Relaxed structures: Sb(0001) on YAlO3(001) (orthorhombic perovskite structure)

The metal film is strained to fit the substrate, and the learned potential PET-MAD placed it. DFT then relaxed the substrate's upper half and the film's two nearest planes, with the rest of the film rigid.

The interface (24 Al, 72 O, 48 Sb and 24 Y atoms), relaxed in r2SCAN+rVV10:
168
Lattice="0 7.3621 0 -15.9314 0 0 0 0 33.0813" pbc="T T F"
O -11.559 0.128 5.5
O -6.248 0.128 5.5
O -0.938 0.128 5.5
O -11.559 3.552 5.5
O -6.248 3.552 5.5
O -0.938 3.552 5.5
O -13.268 5.521 6.019
O -7.957 5.521 6.019
O -2.647 5.521 6.019
Y -15.82 1.84 6.329
Y -10.509 1.84 6.329
Y -5.199 1.84 6.329
Y -10.828 5.521 6.279
Y -5.517 5.521 6.279
Y -0.207 5.521 6.279
O -13.474 1.84 6.543
O -8.163 1.84 6.543
O -2.853 1.84 6.543
Al -13.11 3.731 6.464
Al -7.8 3.731 6.464
Al -2.489 3.731 6.464
Al -13.11 7.311 6.464
Al -7.8 7.311 6.464
Al -2.489 7.311 6.464
O -14.791 3.955 7.418
O -9.481 3.955 7.418
O -4.17 3.955 7.418
O -14.791 7.088 7.418
O -9.481 7.088 7.418
O -4.17 7.088 7.418
O -12.188 3.965 8.01
O -6.877 3.965 8.01
O -1.567 3.965 8.01
O -12.188 7.078 8.011
O -6.878 7.078 8.011
O -1.567 7.078 8.011
O -10.755 1.84 8.546
O -5.444 1.84 8.546
O -0.134 1.84 8.546
Y -13.562 5.521 8.914
Y -8.252 5.521 8.914
Y -2.941 5.521 8.914
Y -13.033 1.84 9.026
Y -7.722 1.84 9.026
Y -2.412 1.84 9.026
Al -15.916 3.682 8.976
Al -10.606 3.682 8.976
Al -5.295 3.682 8.976
Al -15.916 7.361 8.976
Al -10.606 7.361 8.976
Al -5.296 7.361 8.976
O -15.793 5.521 9.398
O -10.483 5.521 9.398
O -5.172 5.521 9.398
O -14.374 0.323 10.051
O -9.064 0.323 10.051
O -3.753 0.323 10.051
O -14.374 3.358 10.051
O -9.064 3.358 10.051
O -3.753 3.358 10.051
O -11.723 0.342 10.526
O -6.406 0.327 10.528
O -1.097 0.333 10.529
O -11.722 3.338 10.526
O -1.097 3.347 10.529
O -6.406 3.352 10.528
O -2.522 5.521 11.149
O -13.116 5.521 11.152
O -7.837 5.521 11.15
Y -15.67 1.84 11.522
Y -10.355 1.839 11.529
Y -5.065 1.84 11.532
Al -13.256 3.681 11.591
Al -7.956 3.687 11.594
Al -2.653 3.682 11.588
Y -5.608 5.522 11.642
Y -0.3 5.522 11.632
Al -13.256 7.36 11.591
Al -7.957 7.354 11.593
Al -2.652 7.36 11.589
Y -10.89 5.519 11.658
O -13.418 1.839 12.034
O -8.072 1.839 12.01
O -2.797 1.84 12.019
O -9.551 3.915 12.527
O -14.846 3.992 12.541
O -4.242 3.96 12.537
O -14.842 7.049 12.547
O -9.555 7.125 12.523
O -4.239 7.082 12.541
O -12.156 3.968 13.179
O -6.854 3.98 13.178
O -1.547 3.966 13.165
O -12.158 7.072 13.183
O -6.854 7.059 13.177
O -1.545 7.075 13.165
O -0.183 1.839 13.897
O -10.803 1.839 13.984
O -5.534 1.838 13.959
Al -15.793 3.719 14.065
Al -10.451 3.725 14.079
Al -5.163 3.723 14.075
Al -15.794 7.32 14.069
Al -10.451 7.312 14.078
Al -5.162 7.319 14.078
Y -7.858 1.836 14.221
Y -2.515 1.84 14.231
Y -13.148 1.836 14.262
Y -13.536 5.519 14.276
Y -2.864 5.52 14.348
O -15.924 5.519 14.535
O -10.521 5.518 14.485
Y -8.114 5.518 14.459
O -5.26 5.521 14.544
O -8.929 0.139 15.088
O -14.282 0.156 15.079
O -3.636 0.174 15.076
O -14.275 3.52 15.062
O -8.929 3.531 15.096
O -3.642 3.504 15.067
Sb -0.783 1.797 17.472
Sb -4.872 1.814 17.583
Sb -14.579 5.488 17.632
Sb -2.725 5.452 17.625
Sb -12.623 1.762 17.775
Sb -6.82 5.44 17.791
Sb -8.706 1.781 17.878
Sb -10.734 5.483 17.868
Sb -14.761 3.042 19.139
Sb -2.768 3.002 19.122
Sb -0.719 6.78 19.126
Sb -4.724 6.762 19.172
Sb -10.725 3.062 19.449
Sb -6.686 3.055 19.44
Sb -12.745 6.747 19.436
Sb -8.722 6.733 19.468
Sb -14.696 0.828 22.237
Sb -10.714 0.828 22.237
Sb -6.731 0.828 22.237
Sb -2.748 0.828 22.237
Sb -12.705 4.509 22.237
Sb -8.722 4.509 22.237
Sb -4.739 4.509 22.237
Sb -0.756 4.509 22.237
Sb -12.705 2.055 23.748
Sb -8.722 2.055 23.748
Sb -4.739 2.055 23.748
Sb -0.756 2.055 23.748
Sb -14.696 5.736 23.748
Sb -10.714 5.736 23.748
Sb -6.731 5.736 23.748
Sb -2.748 5.736 23.748
Sb -14.697 3.282 26.019
Sb -10.714 3.282 26.019
Sb -6.731 3.282 26.019
Sb -2.748 3.282 26.019
Sb -12.705 6.963 26.019
Sb -8.722 6.963 26.019
Sb -4.739 6.963 26.019
Sb -0.756 6.963 26.019
Sb -14.696 0.828 27.529
Sb -10.714 0.828 27.529
Sb -6.731 0.828 27.529
Sb -2.748 0.828 27.529
Sb -12.705 4.509 27.529
Sb -8.722 4.509 27.529
Sb -4.739 4.509 27.529
Sb -0.756 4.509 27.529

The strained film alone (48 Sb atoms), relaxed in r2SCAN+rVV10:
48
Lattice="0 7.3621 0 -15.9314 0 0 0 0 33.0813" pbc="T T F"
Sb -0.754 1.786 17.609
Sb -4.789 1.785 17.704
Sb -14.654 5.468 17.699
Sb -2.756 5.459 17.652
Sb -12.667 1.78 17.816
Sb -6.768 5.458 17.83
Sb -8.731 1.782 17.899
Sb -10.707 5.464 17.887
Sb -2.734 3.042 19.233
Sb -0.762 6.744 19.227
Sb -14.748 3.05 19.284
Sb -4.698 6.736 19.307
Sb -6.691 3.046 19.435
Sb -12.749 6.728 19.418
Sb -10.734 3.051 19.482
Sb -8.713 6.727 19.487
Sb -14.696 0.828 22.237
Sb -10.714 0.828 22.237
Sb -6.731 0.828 22.237
Sb -2.748 0.828 22.237
Sb -12.705 4.509 22.237
Sb -8.722 4.509 22.237
Sb -4.739 4.509 22.237
Sb -0.756 4.509 22.237
Sb -12.705 2.055 23.748
Sb -8.722 2.055 23.748
Sb -4.739 2.055 23.748
Sb -0.756 2.055 23.748
Sb -14.696 5.736 23.748
Sb -10.714 5.736 23.748
Sb -6.731 5.736 23.748
Sb -2.748 5.736 23.748
Sb -14.697 3.282 26.019
Sb -10.714 3.282 26.019
Sb -6.731 3.282 26.019
Sb -2.748 3.282 26.019
Sb -12.705 6.963 26.019
Sb -8.722 6.963 26.019
Sb -4.739 6.963 26.019
Sb -0.756 6.963 26.019
Sb -14.696 0.828 27.529
Sb -10.714 0.828 27.529
Sb -6.731 0.828 27.529
Sb -2.748 0.828 27.529
Sb -12.705 4.509 27.529
Sb -8.722 4.509 27.529
Sb -4.739 4.509 27.529
Sb -0.756 4.509 27.529

The substrate's slab alone (24 Al, 72 O and 24 Y atoms), relaxed in r2SCAN+rVV10:
120
Lattice="0 7.3621 0 -15.9314 0 0 0 0 33.0813" pbc="T T F"
O -11.559 0.128 5.5
O -6.248 0.128 5.5
O -0.938 0.128 5.5
O -11.559 3.552 5.5
O -6.248 3.552 5.5
O -0.938 3.552 5.5
O -13.268 5.521 6.019
O -7.957 5.521 6.019
O -2.647 5.521 6.019
Y -15.82 1.84 6.329
Y -10.509 1.84 6.329
Y -5.199 1.84 6.329
Y -10.828 5.521 6.279
Y -5.517 5.521 6.279
Y -0.207 5.521 6.279
O -13.474 1.84 6.543
O -8.163 1.84 6.543
O -2.853 1.84 6.543
Al -13.11 3.731 6.464
Al -7.8 3.731 6.464
Al -2.489 3.731 6.464
Al -13.11 7.311 6.464
Al -7.8 7.311 6.464
Al -2.489 7.311 6.464
O -14.791 3.955 7.418
O -9.481 3.955 7.418
O -4.17 3.955 7.418
O -14.791 7.088 7.418
O -9.481 7.088 7.418
O -4.17 7.088 7.418
O -12.188 3.965 8.01
O -6.877 3.965 8.01
O -1.567 3.965 8.01
O -12.188 7.078 8.011
O -6.878 7.078 8.011
O -1.567 7.078 8.011
O -10.755 1.84 8.546
O -5.444 1.84 8.546
O -0.134 1.84 8.546
Y -13.562 5.521 8.914
Y -8.252 5.521 8.914
Y -2.941 5.521 8.914
Y -13.033 1.84 9.026
Y -7.722 1.84 9.026
Y -2.412 1.84 9.026
Al -15.916 3.682 8.976
Al -10.606 3.682 8.976
Al -5.295 3.682 8.976
Al -15.916 7.361 8.976
Al -10.606 7.361 8.976
Al -5.296 7.361 8.976
O -15.793 5.521 9.398
O -10.483 5.521 9.398
O -5.172 5.521 9.398
O -14.374 0.323 10.051
O -9.064 0.323 10.051
O -3.753 0.323 10.051
O -14.374 3.358 10.051
O -9.064 3.358 10.051
O -3.753 3.358 10.051
O -11.717 0.342 10.522
O -6.406 0.342 10.522
O -1.096 0.342 10.522
O -11.717 3.339 10.522
O -6.406 3.339 10.522
O -1.096 3.339 10.522
O -13.132 5.522 11.151
O -7.821 5.522 11.151
O -2.511 5.522 11.151
Y -15.686 1.84 11.54
Y -10.375 1.84 11.54
Y -5.065 1.84 11.54
Al -13.26 0.001 11.582
Al -7.949 0.001 11.582
Al -2.639 0.001 11.582
Al -13.26 3.68 11.582
Al -7.949 3.68 11.582
Al -2.639 3.68 11.582
Y -10.905 5.522 11.642
Y -5.594 5.522 11.642
Y -0.284 5.522 11.642
O -13.418 1.841 12.019
O -8.108 1.841 12.019
O -2.797 1.841 12.019
O -14.84 3.972 12.549
O -9.529 3.972 12.549
O -4.219 3.972 12.549
O -14.84 7.072 12.549
O -9.529 7.072 12.549
O -4.219 7.072 12.549
O -12.133 3.957 13.14
O -6.823 3.957 13.14
O -1.513 3.957 13.14
O -12.134 7.087 13.14
O -6.823 7.087 13.14
O -1.513 7.087 13.14
O -10.816 1.841 14.016
O -5.506 1.841 14.016
O -0.195 1.841 14.016
Al -15.763 3.734 14.095
Al -10.452 3.734 14.095
Al -5.142 3.734 14.095
Al -15.763 7.309 14.095
Al -10.452 7.309 14.095
Al -5.142 7.309 14.095
Y -13.162 1.841 14.232
Y -7.851 1.841 14.232
Y -2.541 1.841 14.232
Y -13.478 5.522 14.279
Y -8.168 5.522 14.279
Y -2.857 5.522 14.279
O -15.925 5.522 14.544
O -10.615 5.522 14.544
O -5.304 5.522 14.544
O -14.212 0.127 15.058
O -8.901 0.127 15.058
O -3.591 0.127 15.058
O -14.212 3.554 15.058
O -8.901 3.554 15.058
O -3.591 3.554 15.058

The strained film alone (48 Sb atoms), relaxed in r2SCAN+rVV10:
48
Lattice="0 7.3621 0 -15.9314 0 0 0 0 33.0813" pbc="T T F"
Sb -12.716 3.17 16.753
Sb -8.734 3.17 16.753
Sb -4.751 3.17 16.753
Sb -0.768 3.17 16.753
Sb -14.708 6.851 16.753
Sb -10.725 6.851 16.753
Sb -6.742 6.851 16.753
Sb -2.759 6.851 16.753
Sb -12.716 0.756 18.345
Sb -8.733 0.756 18.345
Sb -4.751 0.756 18.345
Sb -0.768 0.756 18.345
Sb -14.708 4.437 18.345
Sb -10.725 4.437 18.345
Sb -6.742 4.437 18.345
Sb -2.759 4.437 18.345
Sb -14.7 2.207 21.121
Sb -10.717 2.207 21.121
Sb -6.734 2.207 21.121
Sb -2.751 2.207 21.121
Sb -12.708 5.888 21.121
Sb -8.725 5.888 21.121
Sb -4.743 5.888 21.121
Sb -0.76 5.888 21.121
Sb -12.708 3.433 22.631
Sb -8.726 3.433 22.631
Sb -4.743 3.433 22.631
Sb -0.76 3.433 22.631
Sb -14.7 7.115 22.631
Sb -10.717 7.115 22.631
Sb -6.734 7.115 22.631
Sb -2.751 7.115 22.631
Sb -12.708 0.98 24.902
Sb -8.726 0.98 24.902
Sb -4.743 0.98 24.902
Sb -0.76 0.98 24.902
Sb -14.7 4.66 24.902
Sb -10.717 4.66 24.902
Sb -6.734 4.66 24.902
Sb -2.751 4.66 24.902
Sb -14.7 2.207 26.412
Sb -10.717 2.207 26.412
Sb -6.734 2.207 26.412
Sb -2.751 2.207 26.412
Sb -12.708 5.888 26.412
Sb -8.725 5.888 26.412
Sb -4.743 5.888 26.412
Sb -0.76 5.888 26.412
